Relaxed structures: Fm-3m Au(100) on I4/mcm Pt3Ge(101)

10 cells of Au(100) on 3 of Pt3Ge(101), with [01-1] along [11-1]; the film is strained by −0.9% and −4.2% in the plane and +3.8% along its normal. The learned potential PET-MAD placed the film on the substrate, for up to three pairs of terminations. DFT then relaxed up to 6 Å on each side of the interface, with the rest of the substrate held and the rest of the film rigid, and the same atoms of each slab alone.

The interface (Au60Ge18Pt54), relaxed in r2SCAN+rVV10:
132
Lattice="-2.7594 4.8511 0 -13.7971 -4.8511 0 0 0 38.4" pbc="T T F"
Ge -13.677 -1.335 6.876
Ge -8.158 -1.335 6.876
Ge -5.399 3.516 6.876
Pt -12.087 -4.084 7.005
Pt -9.328 0.768 7.005
Pt -3.809 0.767 7.005
Pt -11.226 -1.257 7.182
Pt -5.707 -1.257 7.182
Pt -2.947 3.594 7.182
Pt -12.19 1.437 7.251
Pt -6.671 1.437 7.251
Pt -1.152 1.437 7.251
Pt -12.875 -2.411 9.1
Pt -7.356 -2.411 9.1
Pt -4.597 2.44 9.1
Ge -11.217 0.242 9.217
Ge -5.698 0.242 9.217
Ge -0.18 0.242 9.217
Pt -13.74 0.325 9.471
Pt -8.221 0.325 9.471
Pt -2.703 0.325 9.471
Pt -9.997 -1.886 9.651
Pt -7.238 2.965 9.651
Pt -1.719 2.965 9.651
Pt -12.075 -0.837 11.364
Pt -6.557 -0.837 11.364
Pt -3.797 4.014 11.364
Pt -13.797 -3.068 11.63
Ge -11.038 -3.068 11.63
Pt -11.038 1.783 11.63
Ge -8.278 1.783 11.63
Pt -5.519 1.783 11.63
Ge -2.759 1.783 11.63
Pt -14.855 -0.46 11.894
Pt -9.337 -0.46 11.894
Pt -3.818 -0.46 11.894
Pt -12.739 0.744 13.635
Pt -7.22 0.744 13.635
Pt -1.701 0.744 13.635
Ge -13.729 -1.531 13.839
Pt -11.04 -1.526 13.84
Ge -8.199 -1.526 13.828
Pt -5.492 -1.523 13.829
Ge -5.453 3.322 13.845
Pt -2.762 3.319 13.835
Pt -12.776 -3.805 14.183
Pt -10.003 1.064 14.167
Pt -4.494 1.059 14.202
Pt -14.8 -2.505 15.872
Pt -9.269 -2.502 15.857
Pt -6.509 2.362 15.902
Pt -13.8 0.112 16.118
Pt -8.284 0.141 16.121
Pt -2.776 0.156 16.187
Pt -12.004 -2.064 16.334
Pt -6.479 -1.996 16.3
Ge -10.88 0.11 16.31
Pt -3.731 2.878 16.342
Ge -13.611 -4.664 16.417
Ge -5.337 0.165 16.409
Pt -15.276 -1.118 18.331
Pt -9.775 -1.118 18.303
Pt -10.713 1.604 18.332
Ge -8.268 1.627 18.324
Ge -2.748 1.649 18.349
Ge -10.994 -3.213 18.391
Pt -4.3 -1.087 18.404
Pt -5.229 1.667 18.441
Pt -13.443 -3.194 18.464
Pt -12.592 -0.477 18.543
Pt -7.106 -0.495 18.568
Pt -1.563 -0.451 18.655
Au -10.051 0.138 20.737
Au -3.53 0.473 20.693
Au -14.917 -2.813 20.788
Au -8.543 -2.205 20.792
Au -5.827 -1.176 20.849
Au -16.226 -0.339 20.781
Au -7.252 1.251 20.757
Au -12.253 -1.712 20.905
Au -13.559 0.783 20.86
Au -4.906 2.891 20.918
Au -7.885 -0.509 22.933
Au -1.595 0.007 22.915
Au -5.378 0.899 22.948
Au -9.309 1.87 22.908
Au -2.953 2.422 22.939
Au -12.858 -3.465 22.994
Au -10.358 -1.99 22.98
Au -14.258 -1.039 22.956
Au -11.76 0.425 23.003
Au -6.808 3.302 22.982
Au -14.817 -2.959 25.081
Au -8.439 -2.465 25.087
Au -12.319 -1.521 25.098
Au -5.968 -1.032 25.075
Au -16.202 -0.532 25.076
Au -9.824 -0.046 25.082
Au -3.487 0.434 25.083
Au -13.689 0.904 25.104
Au -7.347 1.388 25.081
Au -4.868 2.864 25.084
Au -12.87 -3.452 27.211
Au -10.386 -1.997 27.211
Au -14.25 -1.026 27.211
Au -7.903 -0.541 27.211
Au -1.556 -0.056 27.211
Au -11.766 0.429 27.211
Au -5.42 0.914 27.211
Au -9.283 1.884 27.211
Au -2.936 2.369 27.211
Au -6.799 3.34 27.211
Au -14.808 -2.974 29.36
Au -8.462 -2.489 29.36
Au -12.325 -1.519 29.36
Au -5.978 -1.034 29.36
Au -16.188 -0.549 29.36
Au -9.841 -0.064 29.36
Au -3.495 0.421 29.36
Au -13.704 0.906 29.36
Au -7.358 1.392 29.36
Au -4.874 2.847 29.36
Au -12.876 -3.459 31.501
Au -10.393 -2.003 31.501
Au -14.256 -1.033 31.501
Au -7.909 -0.548 31.501
Au -1.563 -0.063 31.501
Au -11.773 0.422 31.501
Au -5.426 0.907 31.501
Au -9.289 1.877 31.501
Au -2.942 2.363 31.501
Au -6.806 3.333 31.501

The strained slab of Fm-3m Au(100) alone (Au60), relaxed in r2SCAN+rVV10:
60
Lattice="-2.7594 4.8511 0 -13.7971 -4.8511 0 0 0 24" pbc="T T F"
Au -14.807 -2.967 6.693
Au -8.46 -2.481 6.693
Au -12.324 -1.511 6.693
Au -5.977 -1.026 6.693
Au -16.187 -0.541 6.693
Au -9.84 -0.056 6.693
Au -3.494 0.429 6.693
Au -13.703 0.914 6.693
Au -7.357 1.399 6.693
Au -4.873 2.855 6.693
Au -12.876 -3.451 8.804
Au -10.392 -1.996 8.804
Au -14.255 -1.026 8.804
Au -7.909 -0.541 8.804
Au -1.562 -0.056 8.804
Au -11.772 0.429 8.804
Au -5.425 0.915 8.804
Au -9.289 1.885 8.804
Au -2.942 2.37 8.804
Au -6.805 3.34 8.804
Au -14.807 -2.966 10.934
Au -8.46 -2.481 10.934
Au -12.323 -1.511 10.934
Au -5.977 -1.025 10.934
Au -16.187 -0.54 10.934
Au -9.84 -0.055 10.934
Au -3.493 0.43 10.934
Au -13.703 0.915 10.934
Au -7.356 1.4 10.934
Au -4.873 2.855 10.934
Au -12.874 -3.451 13.066
Au -10.391 -1.995 13.066
Au -14.254 -1.025 13.066
Au -7.907 -0.54 13.066
Au -1.561 -0.055 13.066
Au -11.771 0.43 13.066
Au -5.424 0.915 13.066
Au -9.287 1.886 13.066
Au -2.94 2.371 13.066
Au -6.804 3.341 13.066
Au -14.813 -2.973 15.215
Au -8.466 -2.488 15.215
Au -12.329 -1.518 15.215
Au -5.983 -1.033 15.215
Au -16.192 -0.548 15.215
Au -9.846 -0.063 15.215
Au -3.499 0.423 15.215
Au -13.709 0.908 15.215
Au -7.362 1.393 15.215
Au -4.879 2.848 15.215
Au -12.881 -3.457 17.356
Au -10.397 -2.002 17.356
Au -14.26 -1.032 17.356
Au -7.914 -0.547 17.356
Au -1.567 -0.062 17.356
Au -11.777 0.423 17.356
Au -5.43 0.909 17.356
Au -9.293 1.879 17.356
Au -2.947 2.364 17.356
Au -6.81 3.334 17.356
